Relaxed point defects in MoO3 (P63/m)

Each is one defect in a periodic cell, named by the atoms that it adds and removes. Nearby atoms may have rearranged, and its site needn't be the most stable one. Unless it was free, the lattice is the bulk crystal's, which may come from another functional.

One interstitial H atom (HMo18O54, charge +1), loosely relaxed in r2SCAN:
73
Lattice="10.7459 0 0 5.3729 9.3062 0 0 0 11.0773" pbc="T T T"
H 1.29 1.695 0.769
O 5.043 0.711 0.925
O 12.135 2.646 0.889
O 7.617 3.962 0.925
Mo 12.049 4.44 0.921
O 3.555 4.664 0.921
O 10.379 4.651 0.926
Mo 8.351 6.057 0.927
O 12.213 6.551 0.925
O 6.921 6.904 0.932
O 9.569 7.272 0.929
Mo 11.727 8.245 0.925
O 13.178 9.049 0.927
O 2.969 0.173 2.684
O 9.175 2.518 2.727
O 3.886 2.655 2.733
O 12.568 4.671 2.73
Mo 4.405 1.019 2.764
O 6.561 2 2.766
Mo 7.697 3.289 2.771
O 5.77 4.677 2.779
Mo 4.092 5.015 2.773
O 8.467 5.398 2.764
O 4.014 6.677 2.777
O 11.159 8.535 2.758
O 12.107 2.63 4.543
O 4.955 0.726 4.608
O 7.638 3.922 4.617
Mo 12.044 4.292 4.617
O 3.524 4.623 4.606
O 10.368 4.637 4.596
Mo 8.419 6.036 4.62
O 12.275 6.634 4.604
O 6.961 6.835 4.624
O 9.582 7.301 4.61
Mo 11.747 8.27 4.617
O 13.16 9.145 4.593
O 2.962 0.13 6.475
Mo 4.376 1.004 6.466
O 6.537 1.999 6.47
O 9.154 2.483 6.475
O 3.841 2.635 6.471
Mo 7.69 3.273 6.467
O 12.556 4.627 6.461
O 5.744 4.657 6.466
Mo 4.063 4.992 6.463
O 8.492 5.381 6.463
O 3.991 6.654 6.467
O 11.167 8.554 6.462
O 4.957 0.724 8.325
O 7.637 3.927 8.314
Mo 12.043 4.297 8.307
O 3.524 4.624 8.318
O 10.367 4.64 8.326
Mo 8.418 6.038 8.306
O 12.276 6.635 8.312
O 6.96 6.837 8.298
O 9.582 7.302 8.315
Mo 11.747 8.271 8.307
O 13.161 9.146 8.325
O 12.108 2.635 8.386
O 5.77 4.68 10.142
Mo 4.091 5.02 10.149
O 4.019 6.683 10.139
Mo 4.407 1.02 10.166
O 6.562 2.002 10.158
O 9.174 2.52 10.198
O 3.893 2.658 10.191
Mo 7.697 3.292 10.158
O 12.568 4.69 10.187
O 8.467 5.403 10.164
O 11.16 8.534 10.168
O 2.963 0.183 10.251

One interstitial H atom (HMo18O54, charge -1), loosely relaxed in r2SCAN:
73
Lattice="10.7459 0 0 5.3729 9.3062 0 0 0 11.0773" pbc="T T T"
H 9.036 8.034 0.156
O 9.462 7.324 0.735
Mo 8.252 5.746 0.848
O 12.048 2.648 0.884
Mo 11.971 4.312 0.925
O 10.279 4.639 0.923
O 3.472 4.657 0.923
O 6.805 6.539 0.86
O 5.106 0.815 0.993
O 12.172 6.608 0.986
Mo 11.721 8.269 0.959
O 7.533 3.818 1.126
O 13.182 9.061 1.086
O 2.951 0.143 2.686
Mo 4.367 1.024 2.766
O 3.82 2.66 2.752
O 5.685 4.643 2.836
O 12.515 4.632 2.771
Mo 4.011 4.99 2.783
O 8.503 5.384 2.823
O 3.954 6.657 2.79
O 11.081 8.524 2.795
Mo 7.673 3.21 2.934
O 6.517 1.943 2.959
O 9.155 2.44 2.951
O 4.879 0.729 4.63
O 12.046 2.605 4.63
Mo 12 4.272 4.624
O 3.467 4.619 4.621
O 10.331 4.641 4.639
Mo 8.39 6.08 4.571
O 12.225 6.63 4.63
O 6.924 6.881 4.579
O 9.562 7.343 4.631
Mo 11.684 8.264 4.628
O 13.103 9.141 4.605
O 7.557 3.987 4.679
O 6.484 2.007 6.429
O 5.676 4.692 6.445
O 8.483 5.424 6.419
O 3.932 6.691 6.433
O 2.939 0.154 6.531
Mo 4.355 1.034 6.478
O 9.111 2.519 6.507
O 3.81 2.668 6.497
Mo 7.63 3.293 6.513
O 12.539 4.652 6.468
Mo 3.998 5.025 6.463
O 11.13 8.584 6.466
O 7.502 3.988 8.249
Mo 8.407 6.144 8.19
O 6.94 6.947 8.19
O 13.207 9.167 8.203
O 5.006 0.788 8.301
Mo 11.993 4.327 8.313
O 3.475 4.688 8.323
O 10.325 4.7 8.252
O 12.255 6.674 8.281
O 9.588 7.392 8.275
Mo 11.772 8.325 8.306
O 12.027 2.661 8.357
O 8.461 5.45 9.974
O 3.771 2.725 10.142
Mo 4.609 1.231 10.165
O 6.414 2.171 10.163
O 9.128 2.75 10.221
Mo 7.664 3.532 10.224
O 12.501 4.72 10.167
O 5.669 4.774 10.172
Mo 3.981 5.084 10.167
O 14.632 6.75 10.174
O 11.335 8.615 10.163
O 3.343 0.082 10.344

One interstitial H atom (HMo18O54, atomic moments summing to 0.9 μB), loosely relaxed in r2SCAN:
73
Lattice="10.7459 0 0 5.3729 9.3062 0 0 0 11.0773" pbc="T T T"
H 9.039 8.116 0.201
O 9.522 7.438 0.753
O 5.028 0.82 0.933
O 12.004 2.672 0.915
O 7.601 3.933 0.933
Mo 11.986 4.338 0.936
O 3.478 4.658 0.93
Mo 8.26 5.933 0.935
Mo 11.727 8.3 0.944
O 10.312 4.732 0.951
O 12.233 6.662 0.962
O 6.852 6.791 0.98
O 13.158 9.154 1.008
O 2.949 0.16 2.676
Mo 4.359 1.044 2.765
O 6.51 2.029 2.813
O 9.129 2.502 2.8
O 3.811 2.672 2.764
Mo 7.667 3.299 2.809
O 5.703 4.673 2.764
O 12.538 4.674 2.781
Mo 4.023 5.023 2.778
O 8.46 5.375 2.836
O 3.965 6.687 2.781
O 11.109 8.576 2.783
O 4.889 0.76 4.62
O 12.06 2.631 4.617
O 7.572 3.932 4.642
Mo 12.016 4.296 4.627
O 3.499 4.644 4.625
O 10.34 4.659 4.643
Mo 8.404 6.055 4.639
O 12.24 6.668 4.628
O 9.553 7.337 4.63
Mo 11.693 8.295 4.626
O 13.102 9.185 4.637
O 6.93 6.835 4.65
O 2.911 0.155 6.509
Mo 4.329 1.026 6.47
O 6.49 2.001 6.46
O 9.109 2.484 6.47
O 3.803 2.661 6.487
Mo 7.643 3.274 6.465
O 5.702 4.666 6.482
O 12.552 4.668 6.472
Mo 4.025 5.028 6.473
O 8.471 5.382 6.475
O 3.978 6.692 6.467
O 11.1 8.583 6.471
O 13.168 9.175 8.234
O 4.945 0.774 8.322
O 12.068 2.646 8.34
O 7.567 3.919 8.3
Mo 12.017 4.311 8.319
O 3.49 4.669 8.325
O 10.337 4.662 8.304
Mo 8.418 6.054 8.307
O 12.253 6.674 8.295
O 6.947 6.842 8.295
O 9.57 7.33 8.347
Mo 11.744 8.314 8.302
O 9.111 2.492 10.132
O 3.77 2.658 10.147
Mo 7.663 3.311 10.131
O 8.427 5.35 10.11
Mo 4.439 1.087 10.164
O 6.48 2.047 10.153
O 5.679 4.671 10.171
O 12.533 4.707 10.167
Mo 4.008 5.057 10.168
O 3.979 6.722 10.171
O 11.237 8.628 10.152
O 3.099 0.061 10.31

One interstitial H atom (HMo18O54, charge +1), loosely relaxed in HSE06:
73
Lattice="10.7459 0 0 5.3729 9.3062 0 0 0 11.0773" pbc="T T T"
H 1.286 1.7 0.779
O 5.041 0.697 0.924
O 12.143 2.664 0.889
O 7.627 3.967 0.925
Mo 12.061 4.436 0.921
O 3.546 4.674 0.921
O 10.414 4.653 0.919
Mo 8.343 6.05 0.924
O 12.188 6.564 0.92
O 6.94 6.902 0.92
O 9.554 7.244 0.92
Mo 11.718 8.243 0.924
O 13.159 9.021 0.918
O 2.991 0.188 2.692
O 9.152 2.529 2.729
O 3.915 2.631 2.737
O 12.57 4.665 2.724
Mo 4.417 1.01 2.764
O 6.574 2.032 2.766
Mo 7.7 3.304 2.772
O 5.739 4.674 2.779
Mo 4.079 5.011 2.772
O 8.453 5.402 2.764
O 4.019 6.654 2.78
O 11.167 8.544 2.757
O 4.957 0.712 4.606
O 12.099 2.653 4.551
O 7.649 3.929 4.615
Mo 12.055 4.295 4.617
O 3.512 4.632 4.603
O 10.398 4.643 4.603
Mo 8.415 6.027 4.623
O 12.25 6.655 4.614
O 6.983 6.832 4.638
O 9.572 7.27 4.62
Mo 11.739 8.275 4.62
O 13.146 9.121 4.608
O 2.976 0.152 6.459
Mo 4.383 0.998 6.462
O 6.548 2.031 6.461
O 9.131 2.487 6.461
O 3.867 2.614 6.459
Mo 7.694 3.283 6.464
O 12.566 4.618 6.462
O 5.711 4.652 6.457
Mo 4.05 4.987 6.46
O 8.481 5.376 6.464
O 3.996 6.63 6.455
O 11.167 8.569 6.464
O 4.95 0.713 8.323
O 7.649 3.927 8.314
Mo 12.058 4.303 8.308
O 3.518 4.638 8.319
O 10.401 4.646 8.327
Mo 8.415 6.025 8.306
O 12.25 6.659 8.311
O 6.983 6.83 8.297
O 9.57 7.27 8.314
Mo 11.736 8.279 8.308
O 13.142 9.126 8.325
O 12.106 2.66 8.384
O 5.741 4.675 10.149
O 4.028 6.662 10.148
Mo 4.414 1.014 10.165
O 6.572 2.032 10.166
O 9.152 2.526 10.205
O 3.919 2.636 10.194
Mo 7.7 3.301 10.158
O 12.576 4.688 10.194
Mo 4.083 5.018 10.151
O 8.453 5.398 10.165
O 11.161 8.547 10.17
O 2.979 0.205 10.251

One interstitial H atom (HMo18O54, atomic moments summing to 1 μB), loosely relaxed in HSE06:
73
Lattice="10.7459 0 0 5.3729 9.3062 0 0 0 11.0773" pbc="T T T"
H 9.026 8.086 0.248
O 9.51 7.435 0.784
O 4.992 0.803 0.932
O 12.007 2.691 0.904
O 7.61 3.944 0.934
Mo 12.003 4.338 0.931
O 3.474 4.672 0.93
O 10.348 4.726 0.929
Mo 8.249 5.915 0.936
Mo 11.697 8.298 0.941
O 12.203 6.679 0.952
O 6.872 6.782 0.987
O 13.115 9.135 0.979
O 2.951 0.187 2.714
Mo 4.362 1.034 2.771
O 6.523 2.059 2.803
O 9.108 2.498 2.794
O 3.84 2.651 2.775
Mo 7.675 3.305 2.814
O 5.672 4.67 2.771
O 12.546 4.657 2.78
Mo 4.011 5.025 2.777
O 8.464 5.372 2.84
O 3.976 6.671 2.779
O 11.115 8.594 2.785
O 4.895 0.743 4.622
O 12.068 2.647 4.641
O 7.597 3.924 4.642
Mo 12.038 4.294 4.63
O 3.489 4.661 4.622
Mo 8.406 6.035 4.64
O 12.213 6.695 4.633
Mo 11.689 8.309 4.628
O 13.098 9.162 4.633
O 10.381 4.653 4.652
O 6.961 6.827 4.655
O 9.547 7.296 4.654
O 4.004 6.682 6.441
O 2.918 0.185 6.494
Mo 4.336 1.021 6.468
O 6.502 2.028 6.45
O 9.09 2.465 6.465
O 3.834 2.642 6.474
Mo 7.656 3.273 6.467
O 5.675 4.66 6.462
O 12.576 4.667 6.472
Mo 4.02 5.036 6.466
O 8.463 5.361 6.474
O 11.109 8.606 6.472
O 4.937 0.767 8.319
O 12.081 2.67 8.331
O 7.585 3.907 8.299
Mo 12.04 4.316 8.316
O 3.493 4.698 8.322
O 10.38 4.665 8.303
Mo 8.406 6.034 8.299
O 12.224 6.708 8.302
O 6.962 6.83 8.279
O 9.546 7.294 8.328
Mo 11.729 8.331 8.306
O 13.148 9.163 8.251
Mo 7.66 3.316 10.132
O 8.417 5.355 10.105
Mo 4.425 1.075 10.162
O 6.483 2.077 10.156
O 9.078 2.487 10.157
O 3.805 2.648 10.151
O 5.656 4.68 10.182
O 12.553 4.698 10.163
Mo 4.001 5.063 10.17
O 3.986 6.709 10.189
O 11.208 8.64 10.152
O 3.068 0.11 10.262

One interstitial H atom (HMo18O54, charge -1), loosely relaxed in HSE06:
73
Lattice="10.7459 0 0 5.3729 9.3062 0 0 0 11.0773" pbc="T T T"
H 9.032 7.986 0.221
Mo 8.257 5.686 0.847
O 9.473 7.307 0.767
O 12.051 2.663 0.877
Mo 11.992 4.309 0.922
O 10.319 4.632 0.912
O 3.465 4.67 0.919
O 6.833 6.477 0.871
O 5.093 0.816 0.983
O 12.151 6.616 0.976
Mo 11.685 8.256 0.951
O 7.544 3.783 1.134
O 13.134 9.032 1.064
O 2.966 0.17 2.658
Mo 4.378 1.018 2.762
O 3.849 2.639 2.761
O 5.648 4.645 2.825
O 12.524 4.612 2.768
Mo 3.996 4.995 2.774
O 8.502 5.336 2.835
O 3.959 6.644 2.779
O 11.086 8.541 2.794
Mo 7.685 3.204 2.95
O 6.523 1.968 2.979
O 9.133 2.412 2.964
O 4.863 0.709 4.629
O 12.052 2.617 4.648
Mo 12.022 4.266 4.626
O 3.457 4.642 4.617
O 10.371 4.627 4.646
Mo 8.393 6.05 4.567
O 12.191 6.653 4.631
O 6.955 6.86 4.551
O 9.555 7.299 4.632
Mo 11.668 8.272 4.628
O 13.086 9.114 4.608
O 7.57 3.971 4.688
O 6.493 2.037 6.435
O 5.642 4.701 6.437
O 8.47 5.418 6.419
O 3.943 6.691 6.416
Mo 4.373 1.036 6.482
O 9.088 2.515 6.537
O 3.844 2.655 6.484
Mo 7.634 3.301 6.526
O 12.557 4.649 6.464
Mo 3.986 5.043 6.454
O 11.133 8.604 6.469
O 2.958 0.19 6.562
O 7.498 3.994 8.247
Mo 8.398 6.138 8.185
O 6.959 6.951 8.18
O 13.2 9.143 8.215
O 5.024 0.8 8.305
O 12.033 2.683 8.335
Mo 12.014 4.331 8.308
O 3.47 4.721 8.317
O 10.365 4.703 8.251
O 12.224 6.705 8.287
O 9.568 7.367 8.258
Mo 11.762 8.343 8.31
O 8.456 5.46 9.963
O 3.798 2.728 10.137
Mo 4.61 1.239 10.164
O 6.421 2.216 10.17
O 9.096 2.799 10.216
Mo 7.65 3.572 10.236
O 12.518 4.707 10.161
O 5.639 4.789 10.171
Mo 3.966 5.092 10.163
O 14.63 6.739 10.19
O 11.313 8.629 10.161
O 3.331 0.147 10.303
